Relaxed structures from a DFT study of these cases:
- Al in place of one Si atom in the top plane of the Si/Ti-terminated Ti5Si3(0001) surface
- Al in place of one Si atom 2.6 Å below the Si/Ti-terminated Ti5Si3(0001) surface
- Al in place of one Si atom 5.1 Å below the Si/Ti-terminated Ti5Si3(0001) surface

They can include metastable forms, forms that only their symmetry keeps from distorting, and reference structures, such as a clean host or a free molecule. Many lattices were held, and may come from another functional. Learned potentials proposed many of the starting structures, and made any amorphous part.

A slab (18 Si and 28 Ti atoms), relaxed in rev-vdW-DF2 with the first 16 atoms held:
46
Lattice="7.4436 0 0 -3.7218 6.4463 0 0 0 26.3" pbc="T T F"
Si 2.915 0 5.5
Ti 5.585 0 5.5
Ti 0.929 1.609 5.5
Si -1.458 2.524 5.5
Si 2.264 3.922 5.5
Ti -2.793 4.837 5.5
Ti 3.722 2.149 6.776
Ti 0 4.298 6.776
Ti 1.858 0 8.052
Si 4.529 0 8.052
Ti -0.929 1.609 8.052
Si 1.458 2.524 8.052
Si -2.264 3.922 8.052
Ti 2.793 4.837 8.052
Ti 3.722 2.149 9.328
Ti 0 4.298 9.328
Si 2.923 0 10.603
Ti 5.6 0 10.599
Ti 0.922 1.597 10.599
Si -1.462 2.531 10.602
Si 2.26 3.915 10.603
Ti -2.8 4.85 10.599
Ti 3.722 2.149 11.873
Ti 0 4.298 11.873
Si 4.521 0 13.149
Si 1.461 2.531 13.149
Si -2.261 3.916 13.149
Ti 1.849 0 13.159
Ti -0.925 1.602 13.159
Ti 2.797 4.845 13.159
Ti 3.721 2.149 14.424
Ti 0 4.298 14.424
Si 2.945 0 15.691
Ti 5.609 0 15.686
Ti 0.917 1.589 15.686
Si -1.473 2.551 15.69
Si 2.249 3.895 15.691
Ti -2.805 4.858 15.687
Ti 3.722 2.149 17.144
Ti -0.001 4.297 17.144
Ti 1.887 0 18.073
Ti -0.943 1.633 18.072
Ti 2.778 4.812 18.073
Si 4.57 0 18.272
Si 1.437 2.488 18.272
Si -2.285 3.958 18.274

A slab (1 Al, 17 Si and 28 Ti atoms), relaxed in rev-vdW-DF2 with the first 16 atoms held:
46
Lattice="7.4436 0 0 -3.7218 6.4463 0 0 0 26.3" pbc="T T F"
Si 2.915 0 5.5
Ti 5.585 0 5.5
Ti 0.929 1.609 5.5
Si -1.458 2.524 5.5
Si 2.264 3.922 5.5
Ti -2.793 4.837 5.5
Ti 3.722 2.149 6.776
Ti 0 4.298 6.776
Ti 1.858 0 8.052
Si 4.529 0 8.052
Ti -0.929 1.609 8.052
Si 1.458 2.524 8.052
Si -2.264 3.922 8.052
Ti 2.793 4.837 8.052
Ti 3.722 2.149 9.328
Ti 0 4.298 9.328
Si 2.924 0 10.607
Ti 0.923 1.595 10.597
Si -1.461 2.53 10.597
Si 2.259 3.914 10.607
Ti -2.799 4.848 10.611
Ti 1.879 6.445 10.597
Ti 3.726 2.151 11.875
Ti -0.004 4.295 11.875
Ti -0.923 1.599 13.144
Si 1.462 2.525 13.137
Si 0.804 6.442 13.137
Si -2.259 3.913 13.176
Ti 2.796 4.839 13.169
Ti -1.867 6.444 13.169
Ti 3.718 2.136 14.432
Ti 0.013 4.295 14.432
Ti 0.931 1.572 15.648
Ti 1.895 6.426 15.648
Si -1.459 2.527 15.678
Si 2.25 3.88 15.732
Ti -2.812 4.87 15.743
Si -0.763 6.438 15.732
Ti 3.816 2.194 17.146
Ti -0.086 4.239 17.146
Ti -0.839 1.454 18.018
Ti 1.864 0.029 18.09
Ti 2.765 4.847 18.09
Si 1.486 2.517 18.21
Si 0.799 6.418 18.209
Al -2.249 3.895 18.674

A slab (1 Al, 17 Si and 28 Ti atoms), relaxed in rev-vdW-DF2 with the first 16 atoms held:
46
Lattice="7.4436 0 0 -3.7218 6.4463 0 0 0 26.3" pbc="T T F"
Si 2.915 0 5.5
Ti 5.585 0 5.5
Ti 0.929 1.609 5.5
Si -1.458 2.524 5.5
Si 2.264 3.922 5.5
Ti -2.793 4.837 5.5
Ti 3.722 2.149 6.776
Ti 0 4.298 6.776
Ti 1.858 0 8.052
Si 4.529 0 8.052
Ti -0.929 1.609 8.052
Si 1.458 2.524 8.052
Si -2.264 3.922 8.052
Ti 2.793 4.837 8.052
Ti 3.722 2.149 9.328
Ti 0 4.298 9.328
Si 2.918 0 10.589
Ti 5.595 0 10.615
Ti 0.92 1.598 10.6
Si 5.981 2.531 10.606
Si 2.26 3.915 10.606
Ti 4.642 4.848 10.6
Ti 3.722 2.14 11.872
Ti 0 4.306 11.872
Ti 1.823 0 13.119
Si 1.46 2.52 13.15
Si -2.262 3.927 13.15
Si 4.501 0 13.215
Ti 6.51 1.604 13.158
Ti 2.788 4.843 13.158
Ti 3.727 2.19 14.422
Ti 0.005 4.257 14.422
Al 2.988 0 15.729
Ti 5.683 0 15.683
Ti 0.891 1.596 15.715
Si 5.959 2.551 15.711
Si 2.237 3.896 15.711
Ti 4.613 4.85 15.715
Ti 3.723 2.212 17.189
Ti 0.001 4.235 17.189
Ti 1.858 0 18.144
Ti 6.493 1.624 18.103
Ti 2.771 4.822 18.103
Si 4.532 0 18.197
Si 1.435 2.474 18.337
Si -2.287 3.973 18.338

A slab (1 Al, 17 Si and 28 Ti atoms), relaxed in rev-vdW-DF2 with the first 16 atoms held:
46
Lattice="7.4436 0 0 -3.7218 6.4463 0 0 0 26.3" pbc="T T F"
Si 2.915 0 5.5
Ti 5.585 0 5.5
Ti 0.929 1.609 5.5
Si -1.458 2.524 5.5
Si 2.264 3.922 5.5
Ti -2.793 4.837 5.5
Ti 3.722 2.149 6.776
Ti 0 4.298 6.776
Ti 1.858 0 8.052
Si 4.529 0 8.052
Ti -0.929 1.609 8.052
Si 1.458 2.524 8.052
Si -2.264 3.922 8.052
Ti 2.793 4.837 8.052
Ti 3.722 2.149 9.328
Ti 0 4.298 9.328
Ti 5.595 0.005 10.596
Ti 0.92 1.603 10.596
Si 2.269 3.92 10.601
Ti -2.813 4.873 10.575
Si -0.807 6.441 10.601
Si -1.471 2.548 10.658
Ti 3.692 2.122 11.873
Ti 0.038 4.31 11.873
Ti 1.85 0.027 13.179
Si 4.519 0.007 13.16
Ti -0.892 1.545 13.166
Si 1.456 2.537 13.16
Al -2.244 3.887 13.182
Ti 2.773 4.858 13.179
Ti 3.681 2.111 14.459
Ti 0.053 4.314 14.459
Si -1.478 2.56 15.648
Ti 0.92 1.588 15.717
Si 2.261 3.891 15.741
Si -0.778 6.434 15.741
Ti 1.887 6.444 15.717
Ti -2.815 4.876 15.773
Ti 3.746 2.157 17.187
Ti -0.019 4.281 17.187
Ti -0.937 1.624 18.067
Ti 2.779 4.802 18.123
Ti -1.826 6.441 18.123
Si 1.442 2.484 18.293
Si 0.85 6.44 18.293
Si -2.285 3.958 18.355
